Relaxed structures from a DFT study of an adlayer of EtCp on Al/Co-terminated CoAl(110)

They can include metastable forms and reference structures, such as a clean host or a free molecule. Learned potentials proposed many of the starting structures, and made any amorphous part.

A slab (Al56C28Co56H36), relaxed in rev-vdW-DF2 with the first 56 atoms held:
176
Lattice="13.9062 0 0 -4.6354 11.472 0 0 0 27.5" pbc="T T F"
Al 0 0 6
Al 6.953 0 6
Co 4.635 0.819 6
Co 11.589 0.819 6
Al 2.318 1.639 6
Al 9.271 1.639 6
Co 0 2.458 6
Co 6.953 2.458 6
Al 4.635 3.278 6
Al 11.589 3.278 6
Co 2.318 4.097 6
Co 9.271 4.097 6
Al 0 4.917 6
Al 6.953 4.917 6
Co -2.318 5.736 6
Co 4.635 5.736 6
Al 2.318 6.555 6
Al 9.271 6.555 6
Co 0 7.375 6
Co 6.953 7.375 6
Al -2.318 8.194 6
Al 4.635 8.194 6
Co 2.318 9.014 6
Co 9.271 9.014 6
Al 0 9.833 6
Al 6.953 9.833 6
Co -2.318 10.653 6
Co 4.635 10.653 6
Al 3.477 0 8.007
Al 10.43 0 8.007
Co 1.159 0.819 8.007
Co 8.112 0.819 8.007
Al 5.794 1.639 8.007
Al 12.747 1.639 8.007
Co 3.477 2.458 8.007
Co 10.43 2.458 8.007
Al 1.159 3.278 8.007
Al 8.112 3.278 8.007
Co -1.159 4.097 8.007
Co 5.794 4.097 8.007
Al 3.477 4.917 8.007
Al 10.43 4.917 8.007
Co 1.159 5.736 8.007
Co 8.112 5.736 8.007
Al -1.159 6.555 8.007
Al 5.794 6.555 8.007
Co 3.477 7.375 8.007
Co 10.43 7.375 8.007
Al 1.159 8.194 8.007
Al 8.112 8.194 8.007
Co -1.159 9.014 8.007
Co 5.794 9.014 8.007
Al -3.477 9.833 8.007
Al 3.477 9.833 8.007
Co 1.159 10.653 8.007
Co 8.112 10.653 8.007
Al 0.001 0.003 10.029
Co 4.633 0.82 10.007
Co 11.59 0.818 9.968
Al 9.27 1.636 10.024
Co 0.013 2.439 10.024
Co 6.953 2.464 9.997
Al 4.639 3.282 10.045
Al 11.58 3.276 9.976
Co 2.328 4.071 10.017
Co 9.257 4.117 9.988
Al -0.001 4.918 9.995
Al 6.954 4.922 10.039
Co 4.658 5.721 9.99
Co 11.578 5.752 9.996
Al 2.321 6.556 9.959
Co -0.019 7.389 9.985
Co 6.964 7.358 9.994
Al -2.318 8.188 10.042
Al 4.637 8.192 9.996
Co 2.311 9.039 10.015
Co 9.284 8.996 9.994
Al -0.002 9.828 10.042
Al 6.96 9.835 9.98
Co -2.319 10.648 10
Co 4.62 10.67 10.022
Al 6.959 0 10.057
Al 2.307 1.636 10.065
Al 9.273 6.557 10.074
Co 10.47 2.49 11.919
Co -1.226 4.087 11.883
Co 1.204 5.8 11.873
Co 3.439 7.312 11.879
Co 5.852 9.024 11.884
Co 8.075 10.62 11.932
Al 10.435 0.026 12.039
Al 12.737 1.615 12.048
Al 5.786 1.659 12.001
Al 8.17 3.241 12
Al 3.494 4.912 12.041
Al 1.15 8.194 12.036
Al -3.524 9.865 12.004
Al -1.148 11.454 12.006
Co 1.17 0.799 12.136
Co 8.083 0.836 12.104
Co 3.455 2.451 12.072
Al 1.083 3.376 12.068
Co 5.847 4.104 12.067
Al 10.418 4.929 12.061
Co 8.057 5.723 12.09
Al -1.09 6.5 12.069
Al 5.732 6.616 12.09
Co 10.496 7.389 12.109
Al 8.119 8.175 12.058
Co -1.198 9.013 12.061
Al 3.55 9.739 12.085
Co 1.18 10.641 12.065
C 7.211 4.395 13.833
C -2.605 8.647 13.857
C 2.091 0.789 14.015
C 7.097 0.874 13.956
C 3.247 1.741 13.975
C 2.698 3.071 13.986
C 1.961 10.042 14.017
C 1.351 11.344 13.966
C 8.361 0.162 14.082
C 0.865 1.556 14.125
C 1.229 2.998 14.109
C 5.767 4.368 14.098
C 7.692 5.755 14.124
C -1.156 8.748 14.09
C 3.42 10.184 14.142
H 7.84 3.564 14.197
H -1.568 4.501 14.243
C 10.887 7.267 14.151
H -3.259 9.455 14.22
H 8.4 10.682 14.279
H 3.228 3.917 14.428
H 6.426 8.61 14.421
H 1.457 9.174 14.447
H 5.071 0.056 14.529
H 4.155 1.531 14.542
H 6.959 1.823 14.488
H 5.292 3.477 14.516
H -0.725 9.656 14.522
H -2.434 11.309 14.544
H 9.734 1.739 14.625
C 5.438 5.685 14.648
H 8.673 5.893 14.577
H 9.913 7.088 14.607
C -0.756 7.445 14.613
H 12.689 1.7 14.687
C 6.562 6.489 14.694
C -1.832 6.578 14.674
H 10.409 0.116 14.752
H 0.704 3.699 14.762
H 3.993 9.511 14.781
C 9.491 0.708 14.936
H 0.259 7.183 14.922
C -0.3 1.181 15.031
H 4.442 5.974 14.988
C -1.752 5.157 15.135
H 10.07 4.517 15.158
C 6.667 7.882 15.232
C 8.675 11.175 15.236
H 7.724 8.084 15.487
H 9.54 10.641 15.661
H -0.858 5.048 15.773
C 10.918 4.62 15.854
H 7.833 11.042 15.933
H -0.072 1.636 16.017
H 4.715 7.996 16.209
H 11.118 3.618 16.262
C 9.153 0.667 16.433
C 5.778 8.152 16.446
H 8.291 1.314 16.658
H 10.606 5.274 16.682
H 5.894 9.19 16.793
H 4.265 11.119 16.761
H 10.005 1.019 17.035
H 6.033 7.48 17.279

A slab (Al56C28Co56H36), relaxed in rev-vdW-DF2 with the first 56 atoms held:
176
Lattice="13.9062 0 0 -4.6354 11.472 0 0 0 27.5" pbc="T T F"
Al 0 0 6
Al 6.953 0 6
Co 4.635 0.819 6
Co 11.589 0.819 6
Al 2.318 1.639 6
Al 9.271 1.639 6
Co 0 2.458 6
Co 6.953 2.458 6
Al 4.635 3.278 6
Al 11.589 3.278 6
Co 2.318 4.097 6
Co 9.271 4.097 6
Al 0 4.917 6
Al 6.953 4.917 6
Co -2.318 5.736 6
Co 4.635 5.736 6
Al 2.318 6.555 6
Al 9.271 6.555 6
Co 0 7.375 6
Co 6.953 7.375 6
Al -2.318 8.194 6
Al 4.635 8.194 6
Co 2.318 9.014 6
Co 9.271 9.014 6
Al 0 9.833 6
Al 6.953 9.833 6
Co -2.318 10.653 6
Co 4.635 10.653 6
Al 3.477 0 8.007
Al 10.43 0 8.007
Co 1.159 0.819 8.007
Co 8.112 0.819 8.007
Al 5.794 1.639 8.007
Al 12.747 1.639 8.007
Co 3.477 2.458 8.007
Co 10.43 2.458 8.007
Al 1.159 3.278 8.007
Al 8.112 3.278 8.007
Co -1.159 4.097 8.007
Co 5.794 4.097 8.007
Al 3.477 4.917 8.007
Al 10.43 4.917 8.007
Co 1.159 5.736 8.007
Co 8.112 5.736 8.007
Al -1.159 6.555 8.007
Al 5.794 6.555 8.007
Co 3.477 7.375 8.007
Co 10.43 7.375 8.007
Al 1.159 8.194 8.007
Al 8.112 8.194 8.007
Co -1.159 9.014 8.007
Co 5.794 9.014 8.007
Al -3.477 9.833 8.007
Al 3.477 9.833 8.007
Co 1.159 10.653 8.007
Co 8.112 10.653 8.007
Al 0 0.005 10.032
Co 4.629 0.822 10.003
Co 11.588 0.823 9.97
Al 2.317 1.645 10.026
Al 9.27 1.631 10.027
Co 0.015 2.447 9.999
Co 6.95 2.464 10.004
Al 11.59 3.273 9.977
Co 2.326 4.08 9.984
Co 9.256 4.107 9.985
Al 0.003 4.912 9.986
Al 6.954 4.92 10.043
Co 4.658 5.724 9.992
Co 11.576 5.747 9.984
Al 2.321 6.552 9.959
Co -0.012 7.386 9.978
Co 6.964 7.354 9.994
Al 4.639 8.195 9.999
Co 2.315 9.045 10.021
Co 9.295 9.001 10.032
Al -0.001 9.822 10.04
Al 6.958 9.836 9.964
Co -2.33 10.636 10.039
Co 4.612 10.667 10.031
Al 6.955 0.002 10.069
Al 4.635 3.285 10.052
Al 9.271 6.548 10.06
Al -2.321 8.187 10.069
Co 10.483 2.482 11.919
Co -1.18 4.075 11.885
Co 1.204 5.756 11.875
Co 3.446 7.306 11.871
Co 5.872 9.034 11.876
Co 8.038 10.633 11.901
Co 1.185 0.887 12.03
Al 5.769 1.663 12.014
Al 8.174 3.232 12.007
Al 3.492 4.893 12.041
Al 10.44 4.892 12.039
Al -1.101 6.49 12.019
Al 1.182 8.177 12.022
Al 8.129 8.167 12.045
Al -1.159 11.42 11.991
Al 10.428 0.03 12.056
Co 8.09 0.828 12.115
Al 12.754 1.63 12.076
Co 3.43 2.445 12.055
Al 1.106 3.368 12.109
Co 5.842 4.114 12.067
Co 8.076 5.7 12.094
Al 5.742 6.625 12.101
Co 10.467 7.319 12.101
Co -1.143 8.943 12.085
Al 3.558 9.726 12.136
Al -3.554 9.89 12.145
Co 1.153 10.662 12.076
C 2.317 1.04 13.819
C 5.914 0.056 13.949
C 7.272 4.482 13.851
C -1.302 7.921 13.933
C 7.121 0.944 13.963
C -2.558 7.098 14.006
C 10.259 8.053 14.039
C -1.656 9.318 14.032
C 1.752 10.164 14.024
C 8.303 0.113 14.107
C 0.885 1.243 14.056
C 3.005 2.328 14.085
C 5.818 4.468 14.082
C 7.763 5.838 14.132
C -3.133 9.436 14.142
H 2.785 0.138 14.23
H 7.886 3.645 14.224
C 3.227 10.166 14.158
H 0.235 0.45 14.428
H 2.643 5.226 14.435
H -0.387 7.539 14.398
H 5.004 0.374 14.469
H 7.065 1.9 14.496
H 5.334 3.599 14.534
H 9.312 7.812 14.52
H 1.163 9.371 14.494
H 3.983 2.303 14.579
C 0.754 2.597 14.599
H -1.692 5.201 14.566
C 5.494 5.804 14.585
H 8.747 5.978 14.574
H 7.182 8.678 14.559
H -0.988 10.001 14.563
H 9.756 1.587 14.704
C 1.988 3.215 14.667
H 10.475 5.231 14.71
C 6.621 6.597 14.653
H 5.727 11.403 14.735
H -0.189 3.026 14.939
C 11.375 5.85 14.875
H 4.501 6.133 14.889
H 3.708 9.471 14.853
H -3.567 10.099 14.901
C 9.474 0.552 14.964
H 0.321 5.427 15.227
C 6.667 7.972 15.243
C 2.296 4.552 15.25
H 5.636 8.354 15.328
H 3.156 4.441 15.936
C 1.13 5.24 15.948
C -2.413 6.197 16.364
H 1.443 6.211 16.363
C 9.162 0.442 16.464
H -1.513 6.799 16.562
H 8.38 7.641 16.573
C 7.343 8.004 16.622
H 8.303 1.076 16.734
H 10.622 6.777 16.705
H 4.283 10.88 16.75
H 0.725 4.63 16.77
H 11.557 5.283 16.973
H 7.366 9.032 17.016
H 10.026 0.766 17.063
H 6.801 7.37 17.339

A slab (Al56C28Co56H36), relaxed in rev-vdW-DF2 with the first 56 atoms held:
176
Lattice="13.9062 0 0 -4.6354 11.472 0 0 0 27.5" pbc="T T F"
Al 0 0 6
Al 6.953 0 6
Co 4.635 0.819 6
Co 11.589 0.819 6
Al 2.318 1.639 6
Al 9.271 1.639 6
Co 0 2.458 6
Co 6.953 2.458 6
Al 4.635 3.278 6
Al 11.589 3.278 6
Co 2.318 4.097 6
Co 9.271 4.097 6
Al 0 4.917 6
Al 6.953 4.917 6
Co -2.318 5.736 6
Co 4.635 5.736 6
Al 2.318 6.555 6
Al 9.271 6.555 6
Co 0 7.375 6
Co 6.953 7.375 6
Al -2.318 8.194 6
Al 4.635 8.194 6
Co 2.318 9.014 6
Co 9.271 9.014 6
Al 0 9.833 6
Al 6.953 9.833 6
Co -2.318 10.653 6
Co 4.635 10.653 6
Al 3.477 0 8.007
Al 10.43 0 8.007
Co 1.159 0.819 8.007
Co 8.112 0.819 8.007
Al 5.794 1.639 8.007
Al 12.747 1.639 8.007
Co 3.477 2.458 8.007
Co 10.43 2.458 8.007
Al 1.159 3.278 8.007
Al 8.112 3.278 8.007
Co -1.159 4.097 8.007
Co 5.794 4.097 8.007
Al 3.477 4.917 8.007
Al 10.43 4.917 8.007
Co 1.159 5.736 8.007
Co 8.112 5.736 8.007
Al -1.159 6.555 8.007
Al 5.794 6.555 8.007
Co 3.477 7.375 8.007
Co 10.43 7.375 8.007
Al 1.159 8.194 8.007
Al 8.112 8.194 8.007
Co -1.159 9.014 8.007
Co 5.794 9.014 8.007
Al -3.477 9.833 8.007
Al 3.477 9.833 8.007
Co 1.159 10.653 8.007
Co 8.112 10.653 8.007
Al 0 0.005 10.023
Al 6.945 0 9.975
Co 4.616 0.833 9.978
Co 11.597 0.804 9.971
Al 9.282 1.635 9.983
Co 0.023 2.445 10.027
Co 6.944 2.483 10.01
Al 4.634 3.276 10.048
Al 11.59 3.274 9.971
Co 2.326 4.077 10.024
Co 9.26 4.113 10.019
Al 0.002 4.919 9.996
Co 4.639 5.74 10.012
Co -2.326 5.76 9.996
Al 2.331 6.569 10.011
Co -0.012 7.383 9.991
Co 6.952 7.369 10.007
Al -2.316 8.191 10.047
Al 4.629 8.2 10.048
Co 2.327 9.007 9.992
Co 9.278 9.001 9.993
Al -0.002 9.826 10.003
Al 6.946 9.827 10.018
Co 4.643 10.637 9.986
Co -2.319 10.652 9.998
Al 2.309 1.639 10.068
Al 6.959 4.909 10.052
Al 9.275 6.56 10.064
Co 8.121 0.785 11.863
Co 10.491 2.438 11.896
Co -1.223 4.096 11.879
Co 1.174 5.783 11.891
Co 8.088 10.634 11.942
Co 1.156 10.662 11.894
Al 5.811 1.613 12.013
Al 12.745 1.631 12.042
Al 3.469 4.915 12.024
Al 10.432 4.927 12.037
Al 5.792 6.545 12.004
Al 1.159 8.209 12.033
Al 8.109 8.189 12.025
Co -1.157 9.024 12.043
Al -3.513 9.87 11.987
Al -1.134 11.458 12.014
Al 10.422 0.005 12.059
Co 1.156 0.803 12.118
Co 3.47 2.43 12.078
Al 8.184 3.186 12.054
Al 1.086 3.368 12.12
Co 5.817 4.1 12.09
Co 8.082 5.715 12.098
Al -1.115 6.509 12.094
Co 3.489 7.408 12.11
Co 10.469 7.419 12.119
Co 5.791 9.009 12.054
Al 3.443 9.899 12.073
C 4.864 7.803 13.832
C 3.298 1.534 13.948
C -2.775 8.625 13.858
C 2.057 0.693 13.992
C 2.885 2.919 14.009
C 6.491 3.463 14.006
C 6.047 4.835 14.001
C 8.408 4.821 14
C 7.272 5.705 14.003
C 0.913 1.569 14.123
C 1.405 2.977 14.142
C 7.972 3.409 14.117
C 3.428 7.865 14.144
C -1.318 8.764 14.068
C 5.447 9.14 14.07
H 8.308 10.845 14.146
C 10.744 7.255 14.179
H -3.438 9.435 14.197
H 5.411 6.963 14.252
H 1.169 9.734 14.299
H 4.207 1.178 14.445
H 5.885 2.673 14.462
H 3.504 3.676 14.499
H 5.141 5.126 14.544
H 9.359 5.101 14.455
H 6.435 9.231 14.532
H -0.925 9.67 14.538
H -2.548 11.207 14.518
H 11.587 4.469 14.593
H 7.301 6.65 14.557
H 2.913 7.014 14.601
H 9.762 7.04 14.604
C -0.891 7.465 14.588
C 4.349 9.946 14.603
H 12.753 1.885 14.658
C -1.955 6.59 14.687
C 3.183 9.211 14.676
H 8.456 1.46 14.876
H 0.96 3.674 14.861
H 0.134 7.217 14.869
H 4.458 10.983 14.922
C -0.293 1.272 14.998
H 9.75 2.635 15.015
C 8.657 2.512 15.127
C 8.543 11.293 15.141
H 6.73 0.342 15.204
C 1.853 9.663 15.179
C -1.895 5.221 15.289
H -0.836 4.938 15.416
H 9.322 10.673 15.612
H 1.431 8.87 15.822
H 7.635 11.218 15.758
C 1.835 11.004 15.902
H -0.049 1.666 16.005
H 0.832 11.213 16.305
C 8.225 2.8 16.571
C 11.292 5.147 16.644
H 10.236 5.446 16.558
H 7.153 2.592 16.712
H 2.549 11.028 16.741
H 8.399 3.853 16.839
H 11.318 4.122 17.045
H 8.784 2.174 17.284
H -2.139 5.817 17.375

A slab (Al56C28Co56H36), relaxed in rev-vdW-DF2 with the first 56 atoms held:
176
Lattice="13.9062 0 0 -4.6354 11.472 0 0 0 27.5" pbc="T T F"
Al 0 0 6
Al 6.953 0 6
Co 4.635 0.819 6
Co 11.589 0.819 6
Al 2.318 1.639 6
Al 9.271 1.639 6
Co 0 2.458 6
Co 6.953 2.458 6
Al 4.635 3.278 6
Al 11.589 3.278 6
Co 2.318 4.097 6
Co 9.271 4.097 6
Al 0 4.917 6
Al 6.953 4.917 6
Co -2.318 5.736 6
Co 4.635 5.736 6
Al 2.318 6.555 6
Al 9.271 6.555 6
Co 0 7.375 6
Co 6.953 7.375 6
Al -2.318 8.194 6
Al 4.635 8.194 6
Co 2.318 9.014 6
Co 9.271 9.014 6
Al 0 9.833 6
Al 6.953 9.833 6
Co -2.318 10.653 6
Co 4.635 10.653 6
Al 3.477 0 8.007
Al 10.43 0 8.007
Co 1.159 0.819 8.007
Co 8.112 0.819 8.007
Al 5.794 1.639 8.007
Al 12.747 1.639 8.007
Co 3.477 2.458 8.007
Co 10.43 2.458 8.007
Al 1.159 3.278 8.007
Al 8.112 3.278 8.007
Co -1.159 4.097 8.007
Co 5.794 4.097 8.007
Al 3.477 4.917 8.007
Al 10.43 4.917 8.007
Co 1.159 5.736 8.007
Co 8.112 5.736 8.007
Al -1.159 6.555 8.007
Al 5.794 6.555 8.007
Co 3.477 7.375 8.007
Co 10.43 7.375 8.007
Al 1.159 8.194 8.007
Al 8.112 8.194 8.007
Co -1.159 9.014 8.007
Co 5.794 9.014 8.007
Al -3.477 9.833 8.007
Al 3.477 9.833 8.007
Co 1.159 10.653 8.007
Co 8.112 10.653 8.007
Al 0 0.005 10.032
Co 4.629 0.822 10.003
Co 11.588 0.823 9.97
Al 2.317 1.645 10.026
Al 9.27 1.631 10.027
Co 0.015 2.447 9.999
Co 6.95 2.464 10.004
Al 11.59 3.273 9.977
Co 2.326 4.08 9.984
Co 9.257 4.107 9.985
Al 0.003 4.912 9.986
Al 6.954 4.92 10.043
Co 4.659 5.725 9.992
Co 11.576 5.747 9.984
Al 2.321 6.552 9.959
Co -0.012 7.386 9.978
Co 6.964 7.355 9.995
Al 4.639 8.196 10
Co 2.315 9.045 10.021
Co 9.295 9.001 10.033
Al 0 9.822 10.04
Al 6.958 9.836 9.965
Co -2.33 10.637 10.039
Co 4.612 10.667 10.032
Al 6.955 0.002 10.069
Al 4.635 3.285 10.052
Al 9.271 6.548 10.06
Al -2.321 8.187 10.069
Co 10.483 2.483 11.919
Co -1.18 4.075 11.885
Co 1.204 5.756 11.875
Co 3.446 7.307 11.872
Co 5.872 9.035 11.877
Co 8.038 10.633 11.901
Co 1.185 0.888 12.03
Al 5.769 1.663 12.014
Al 8.174 3.233 12.006
Al 3.492 4.893 12.041
Al 10.44 4.892 12.039
Al -1.101 6.49 12.019
Al 1.182 8.177 12.022
Al 8.129 8.167 12.046
Al -1.158 11.42 11.991
Al 10.428 0.03 12.057
Co 8.089 0.83 12.114
Al 12.754 1.63 12.076
Co 3.43 2.445 12.055
Al 1.106 3.368 12.109
Co 5.842 4.114 12.066
Co 8.076 5.7 12.095
Al 5.742 6.625 12.102
Co 10.468 7.319 12.102
Co -1.143 8.943 12.085
Al 3.557 9.726 12.137
Al -3.554 9.89 12.145
Co 1.154 10.661 12.076
C 2.318 1.041 13.819
C 7.274 4.481 13.849
C 5.911 0.054 13.948
C -1.299 7.923 13.933
C 7.115 0.948 13.96
C -2.555 7.098 14.006
C 10.261 8.052 14.04
C -1.655 9.319 14.033
C 1.756 10.164 14.024
C 8.3 0.121 14.105
C 0.885 1.246 14.057
C 3.007 2.328 14.085
C 5.819 4.469 14.08
C 7.766 5.836 14.133
C -3.132 9.436 14.143
H 2.784 0.139 14.23
H 7.886 3.643 14.223
C 3.231 10.172 14.158
H 0.234 0.454 14.429
H 2.645 5.226 14.435
H -0.384 7.541 14.398
H 5.001 0.369 14.469
H 7.055 1.903 14.492
H 5.334 3.601 14.533
H 9.315 7.81 14.521
H 1.169 9.369 14.494
H 3.985 2.302 14.579
C 0.757 2.6 14.6
H -1.686 5.203 14.567
C 5.497 5.805 14.585
H 8.752 5.973 14.574
H 7.191 8.676 14.567
H -0.988 10.002 14.563
H 9.747 1.603 14.7
C 1.991 3.215 14.668
H 10.481 5.231 14.714
C 6.626 6.596 14.655
H 5.722 11.421 14.743
H -0.186 3.03 14.94
C 11.38 5.851 14.876
H 4.505 6.136 14.889
H 3.714 9.481 14.855
H -3.567 10.099 14.901
C 9.466 0.568 14.964
H 0.326 5.429 15.236
C 6.675 7.969 15.248
C 2.301 4.552 15.251
H 5.644 8.353 15.334
H 3.163 4.441 15.934
C 1.138 5.24 15.953
C -2.405 6.2 16.365
H 1.452 6.21 16.368
C 9.148 0.468 16.464
H -1.506 6.804 16.561
H 8.387 7.628 16.577
C 7.351 7.994 16.627
H 8.285 1.101 16.725
H 10.63 6.779 16.707
H 0.735 4.63 16.776
H 4.271 10.907 16.756
H 11.567 5.287 16.976
H 7.377 9.02 17.026
H 10.008 0.799 17.065
H 6.807 7.359 17.342

A slab (Al56C35Co56H45), relaxed in rev-vdW-DF2 with the first 56 atoms held:
192
Lattice="13.9062 0 0 -4.6354 11.472 0 0 0 27.5" pbc="T T F"
Al 0 0 6
Al 6.953 0 6
Co 4.635 0.819 6
Co 11.589 0.819 6
Al 2.318 1.639 6
Al 9.271 1.639 6
Co 0 2.458 6
Co 6.953 2.458 6
Al 4.635 3.278 6
Al 11.589 3.278 6
Co 2.318 4.097 6
Co 9.271 4.097 6
Al 0 4.917 6
Al 6.953 4.917 6
Co -2.318 5.736 6
Co 4.635 5.736 6
Al 2.318 6.555 6
Al 9.271 6.555 6
Co 0 7.375 6
Co 6.953 7.375 6
Al -2.318 8.194 6
Al 4.635 8.194 6
Co 2.318 9.014 6
Co 9.271 9.014 6
Al 0 9.833 6
Al 6.953 9.833 6
Co -2.318 10.653 6
Co 4.635 10.653 6
Al 3.477 0 8.007
Al 10.43 0 8.007
Co 1.159 0.819 8.007
Co 8.112 0.819 8.007
Al 5.794 1.639 8.007
Al 12.747 1.639 8.007
Co 3.477 2.458 8.007
Co 10.43 2.458 8.007
Al 1.159 3.278 8.007
Al 8.112 3.278 8.007
Co -1.159 4.097 8.007
Co 5.794 4.097 8.007
Al 3.477 4.917 8.007
Al 10.43 4.917 8.007
Co 1.159 5.736 8.007
Co 8.112 5.736 8.007
Al -1.159 6.555 8.007
Al 5.794 6.555 8.007
Co 3.477 7.375 8.007
Co 10.43 7.375 8.007
Al 1.159 8.194 8.007
Al 8.112 8.194 8.007
Co -1.159 9.014 8.007
Co 5.794 9.014 8.007
Al -3.477 9.833 8.007
Al 3.477 9.833 8.007
Co 1.159 10.653 8.007
Co 8.112 10.653 8.007
Al 13.902 0.003 10.036
Co 4.633 0.818 9.997
Co 11.593 0.822 9.967
Al 2.32 1.639 10.018
Al 9.28 1.636 10.011
Co 0.009 2.443 9.979
Co 6.953 2.471 9.991
Al 4.643 3.275 10.044
Al 11.593 3.273 9.97
Co 2.325 4.099 9.992
Co 9.26 4.112 9.972
Al 0.006 4.918 10.008
Al 6.952 4.923 10.035
Co 4.64 5.735 10.006
Co 11.58 5.747 9.982
Al 2.321 6.557 10.022
Co -0.003 7.374 9.992
Co 6.959 7.359 9.991
Al 4.627 8.188 10.045
Co 2.325 9.03 10.033
Co 9.286 9.001 10.034
Al -0.003 9.826 10.025
Al 6.952 9.833 9.971
Co -2.335 10.635 10.033
Co 4.615 10.663 10.036
Al 6.965 0.007 10.052
Al 9.264 6.55 10.051
Al -2.329 8.185 10.052
Co 10.49 2.49 11.904
Co -1.189 4.054 11.886
Co 5.883 9.04 11.91
Co 8.026 10.633 11.909
Co 1.175 0.908 12.034
Al 5.779 1.671 11.991
Al 1.113 3.327 11.999
Al 8.189 3.251 11.973
Al 3.538 4.833 11.988
Al 10.441 4.895 12.018
Co 1.183 5.775 12.035
Al -1.118 6.498 12.015
Al 1.137 8.239 11.999
Co 1.174 10.69 12.04
Al -1.154 11.409 11.971
Al 10.43 0.039 12.062
Co 8.117 0.879 12.076
Al 12.749 1.621 12.091
Co 3.425 2.431 12.055
Co 5.856 4.127 12.079
Co 8.066 5.712 12.085
Al 5.766 6.619 12.052
Co 3.381 7.294 12.078
Co 10.442 7.319 12.075
Al 8.122 8.17 12.073
Co -1.18 8.955 12.051
Al 3.555 9.735 12.12
Al -3.569 9.896 12.137
C 2.455 0.987 13.741
C 2.692 5.947 13.667
C 7.422 4.42 13.79
C 5.948 0.146 13.893
C 7.129 1.072 13.905
C -1.378 7.92 13.863
H 3.317 5.071 13.967
C -2.623 7.09 13.971
C 10.195 8.046 14.013
C -1.722 9.311 13.998
C 1.835 10.273 13.965
H 2.957 0.075 14.091
C 8.336 0.285 14.064
C 1.038 1.129 14.113
C 3.134 2.248 14.126
H 8.113 3.614 14.107
C 1.289 5.784 14.141
C 7.84 5.784 14.142
C -3.196 9.429 14.133
C 3.313 10.334 14.096
C 5.999 4.287 14.156
H 0.838 4.805 14.262
C 3.163 7.209 14.281
H -0.455 7.552 14.312
H 0.417 0.281 14.388
H 5.041 0.418 14.441
H 7.047 2.027 14.428
H 4.217 7.439 14.406
H 1.265 9.469 14.433
H 4.157 2.207 14.507
H 5.597 3.341 14.521
H 8.85 5.959 14.503
H 9.243 7.813 14.487
H -1.606 5.299 14.57
H -1.039 9.962 14.553
H 9.761 1.786 14.689
H -1.038 3.168 14.739
H 10.566 5.128 14.652
H 10.363 0.132 14.791
C 11.382 5.847 14.846
H 7.049 8.517 14.782
H 3.847 9.66 14.765
C 0.929 2.363 14.879
C 2.158 2.982 14.909
C 5.674 5.498 14.885
C 6.717 6.396 14.862
H -3.614 10.059 14.926
C 9.464 0.757 14.96
C 1.129 6.71 15.225
C 2.234 7.539 15.338
H 4.733 5.663 15.406
C -0.332 2.832 15.531
H 2.379 3.886 15.476
C 6.72 7.748 15.511
H 12.56 0.905 15.747
H 5.682 8.017 15.773
H 0.322 6.647 15.954
H -0.113 3.715 16.155
C -2.496 6.193 16.34
C 9.068 0.682 16.442
C 12.873 1.758 16.37
H 2.196 9.458 16.363
C 2.523 8.417 16.53
H 8.2 1.327 16.649
H -1.754 6.977 16.556
H 8.636 7.635 16.573
H 10.433 6.564 16.681
H 3.618 8.475 16.665
H 4.164 11.127 16.733
H 11.971 2.168 16.847
C 7.577 7.839 16.781
H 11.663 5.306 16.941
H 9.897 1.01 17.087
H -0.368 1.376 17.16
H 7.514 8.848 17.218
H 7.238 7.113 17.535
H 0.788 7.938 17.777
C 1.887 7.915 17.83
H 2.191 6.88 18.05
H 2.188 8.55 18.675
